Relaxed crystal structures

BBi (Cmme), relaxed in r2SCAN+rVV10:
{"group": "Cmme", "cell": {"a": 3.444, "b": 5.625, "c": 16.05}, "sites": [["B", "4a", 0.25, 0, 0], ["B", "4g", 0, 0.25, 0.0405], ["Bi", "4g", 0, 0.25, 0.1998], ["Bi", "4g", 0, 0.25, 0.4045]]}

BBi (R-3m), relaxed in r2SCAN+rVV10:
{"group": "R-3m", "cell": {"a": 4.719, "c": 83.175}, "sites": [["B", "18h", 0.1218, -0.1218, -0.0167], ["B", "18h", 0.198, -0.198, 0.0038], ["Bi", "6c", 0, 0, 0.7025], ["Bi", "6c", 0, 0, 0.399], ["Bi", "6c", 0, 0, 0.084], ["Bi", "6c", 0, 0, 0.7784], ["Bi", "6c", 0, 0, 0.4634], ["Bi", "6c", 0, 0, 0.1575]]}

BBi (P-3m1), relaxed in r2SCAN+rVV10:
{"group": "P-3m1", "cell": {"a": 4.744, "c": 81.118}, "sites": [["B", "6i", 0.1203, -0.1203, -0.0167], ["B", "6i", 0.1986, -0.1986, 0.0038], ["B", "6i", 0.7866, -0.7866, 0.0349], ["B", "6i", 0.5447, -0.5447, 0.0687], ["B", "6i", 0.865, -0.865, 0.0555], ["B", "6i", 0.4687, -0.4687, 0.0478], ["Bi", "2d", "1/3", "2/3", 0.0883], ["Bi", "2c", 0, 0, 0.1187], ["Bi", "2d", "2/3", "1/3", 0.1372], ["Bi", "2d", "1/3", "2/3", 0.1654], ["Bi", "2c", 0, 0, 0.1841], ["Bi", "2d", "2/3", "1/3", 0.2118], ["Bi", "2d", "1/3", "2/3", 0.2306], ["Bi", "2c", 0, 0, 0.2583], ["Bi", "2d", "2/3", "1/3", 0.2771], ["Bi", "2d", "1/3", "2/3", 0.3048], ["Bi", "2c", 0, 0, 0.3236], ["Bi", "2d", "2/3", "1/3", 0.3512], ["Bi", "2d", "1/3", "2/3", 0.37], ["Bi", "2c", 0, 0, 0.3977], ["Bi", "2d", "2/3", "1/3", 0.4165], ["Bi", "2d", "1/3", "2/3", 0.4442], ["Bi", "2c", 0, 0, 0.4629], ["Bi", "2d", "2/3", "1/3", 0.4906]]}

BBi (C2/m), relaxed in r2SCAN+rVV10:
{"group": "C2/m", "cell": {"a": 8.415, "b": 4.756, "c": 78.411, "beta": 92.2}, "sites": [["B", "4i", 0.8752, 0, -0.0174], ["B", "8j", 0.0534, 0.1803, -0.0173], ["B", "4i", 0.8049, 0, 0.0038], ["B", "8j", 0.0997, 0.2985, 0.0039], ["B", "4i", 0.2265, 0, 0.036], ["B", "8j", 0.4043, 0.1798, 0.036], ["B", "4i", 0.4769, 0, 0.071], ["B", "8j", 0.2966, 0.1825, 0.0709], ["B", "4i", 0.1561, 0, 0.0573], ["B", "8j", 0.4505, 0.2982, 0.0574], ["B", "4i", 0.5452, 0, 0.0495], ["B", "8j", 0.2517, 0.2979, 0.0494], ["Bi", "4i", 0.6968, 0, 0.0911], ["Bi", "4i", 0.0262, 0, 0.1208], ["Bi", "4i", 0.3755, 0, 0.1396], ["Bi", "4i", 0.6751, 0, 0.167], ["Bi", "4i", 0.0365, 0, 0.1865], ["Bi", "4i", 0.3263, 0, 0.2132], ["Bi", "4i", 0.6946, 0, 0.2333], ["Bi", "4i", -0.0167, 0, 0.2593], ["Bi", "4i", 0.3557, 0, 0.2798], ["Bi", "4i", 0.6447, 0, 0.3053], ["Bi", "4i", 0.0196, 0, 0.3261], ["Bi", "4i", 0.3091, 0, 0.3513], ["Bi", "4i", 0.6855, 0, 0.3723], ["Bi", "4i", 0.9753, 0, 0.3973], ["Bi", "4i", 0.3528, 0, 0.4184], ["Bi", "4i", 0.6428, 0, 0.4434], ["Bi", "4i", 0.0208, 0, 0.4645], ["Bi", "4i", 0.3109, 0, 0.4894]]}

BBi (Im-3), relaxed in r2SCAN+rVV10:
{"group": "Im-3", "cell": {"a": 10.166}, "sites": [["B", "24g", 0, 0.0901, 0.1409], ["Bi", "24g", 0, 0.2465, 0.3229]]}

BBi (P-1), relaxed in r2SCAN+rVV10:
{"group": "P-1", "cell": {"a": 4.935, "b": 4.919, "c": 25.711, "alpha": 87.16, "beta": 89.87, "gamma": 57.41}, "sites": [["B", "2i", 0.1027, 0.0838, 0.0557], ["B", "2i", -0.084, -0.1264, 0.056], ["B", "2i", -0.3111, 0.2975, 0.0357], ["B", "2i", 0.3236, -0.3236, 0.0355], ["B", "2i", -0.3407, 0.0121, 0.0001], ["B", "2i", 0.0204, -0.3416, -0.0001], ["Bi", "2i", 0.0122, 0.4625, 0.1208], ["Bi", "2i", 0.4413, 0.5803, 0.1902], ["Bi", "2i", 0.7696, 0.968, 0.2605], ["Bi", "2i", 0.1291, 0.1901, 0.3261], ["Bi", "2i", 0.4735, 0.5799, 0.3981], ["Bi", "2i", 0.8249, 0.8056, 0.464]]}

BBi (P-1), relaxed in r2SCAN+rVV10:
{"group": "P-1", "cell": {"a": 4.983, "b": 4.973, "c": 76.088, "alpha": 91.94, "beta": 92.37, "gamma": 56.99}, "sites": [["B", "2i", 0.118, 0.1138, 0.0183], ["B", "2i", -0.0852, -0.0888, 0.0195], ["B", "2i", -0.2912, 0.3052, 0.0117], ["B", "2i", 0.3073, -0.2945, 0.0118], ["B", "2i", -0.3438, 0.0164, 0.0005], ["B", "2i", 0.0165, -0.3439, 0.0005], ["B", "2i", 0.2514, 0.2423, 0.0347], ["B", "2i", 0.4546, 0.4446, 0.0337], ["B", "2i", 0.6622, 0.0523, 0.0412], ["B", "2i", 0.0633, 0.6473, 0.0413], ["B", "2i", 0.7129, 0.3395, 0.053], ["B", "2i", 0.3524, 0.6963, 0.0527], ["B", "2i", 0.4717, 0.4637, 0.0715], ["B", "2i", 0.2903, 0.2515, 0.0721], ["B", "2i", 0.0603, 0.6704, 0.0649], ["B", "2i", 0.6951, 0.0451, 0.0648], ["B", "2i", 0.0266, 0.3693, 0.0536], ["B", "2i", 0.3899, 0.0096, 0.0532], ["Bi", "2i", 0.3909, 0.8664, 0.0937], ["Bi", "2i", 0.8213, 0.9984, 0.1169], ["Bi", "2i", 0.1746, 0.4118, 0.14], ["Bi", "2i", 0.5132, 0.6629, 0.1627], ["Bi", "2i", 0.8831, 0.0642, 0.1856], ["Bi", "2i", 0.2038, 0.3237, 0.209], ["Bi", "2i", 0.5847, 0.7201, 0.2317], ["Bi", "2i", 0.8936, 0.9867, 0.2555], ["Bi", "2i", 0.2796, 0.3784, 0.2781], ["Bi", "2i", 0.5797, 0.6509, 0.3021], ["Bi", "2i", 0.9679, 0.0395, 0.3246], ["Bi", "2i", 0.2633, 0.3152, 0.3487], ["Bi", "2i", 0.6522, 0.7018, 0.3712], ["Bi", "2i", 0.9446, 0.9794, 0.3954], ["Bi", "2i", 0.3342, 0.3649, 0.4178], ["Bi", "2i", 0.625, 0.6436, 0.4421], ["Bi", "2i", 1.0148, 0.0286, 0.4645], ["Bi", "2i", 0.3051, 0.3076, 0.4888]]}

BBi (P-1), relaxed in r2SCAN+rVV10:
{"group": "P-1", "cell": {"a": 5.254, "b": 4.693, "c": 21.111, "alpha": 99.06, "beta": 82.23, "gamma": 93}, "sites": [["B", "2i", 0.3403, 0.0075, -0.0018], ["B", "2i", 0.1215, 0.2252, 0.0552], ["B", "2i", 0.1085, -0.1322, 0.057], ["B", "2i", -0.1803, 0.0469, 0.0719], ["B", "2i", -0.1552, 0.3229, 0.0225], ["B", "2i", -0.1686, -0.3039, 0.0248], ["Bi", "2i", 0.2247, 0.6095, 0.1363], ["Bi", "2i", -0.3035, 0.3022, 0.1791], ["Bi", "2i", 0.2649, 0.4863, 0.321], ["Bi", "2i", -0.0899, -0.0298, 0.28], ["Bi", "2i", -0.1165, 0.6545, 0.4504], ["Bi", "2i", -0.47, 0.1428, 0.4089]]}

BBi (P21/m), relaxed in r2SCAN+rVV10:
{"group": "P2_1/m", "cell": {"a": 5.22, "b": 4.775, "c": 39.583, "beta": 88.18}, "sites": [["B", "2e", 0.0657, 0.25, 0.0464], ["B", "2e", 0.394, 0.25, 0.0436], ["B", "2e", 0.6034, 0.25, 0.0053], ["B", "2e", 0.8577, 0.25, 0.0828], ["B", "4f", 0.0999, 0.5718, 0.9855], ["B", "4f", 0.1267, 0.0642, 0.9432], ["B", "4f", 0.4073, 0.0482, 0.9692], ["B", "4f", 0.4233, 0.5705, 0.9266], ["Bi", "2e", 0.0011, 0.25, 0.1393], ["Bi", "2e", 0.0212, 0.25, 0.3483], ["Bi", "2e", 0.3047, 0.25, 0.8273], ["Bi", "2e", 0.3128, 0.25, 0.6192], ["Bi", "2e", 0.342, 0.25, 0.4146], ["Bi", "2e", 0.365, 0.25, 0.2117], ["Bi", "2e", 0.6295, 0.25, 0.8891], ["Bi", "2e", 0.6463, 0.25, 0.6884], ["Bi", "2e", 0.6672, 0.25, 0.4847], ["Bi", "2e", 0.6837, 0.25, 0.2764], ["Bi", "2e", 0.9596, 0.25, 0.754], ["Bi", "2e", 0.9928, 0.25, 0.5521]]}
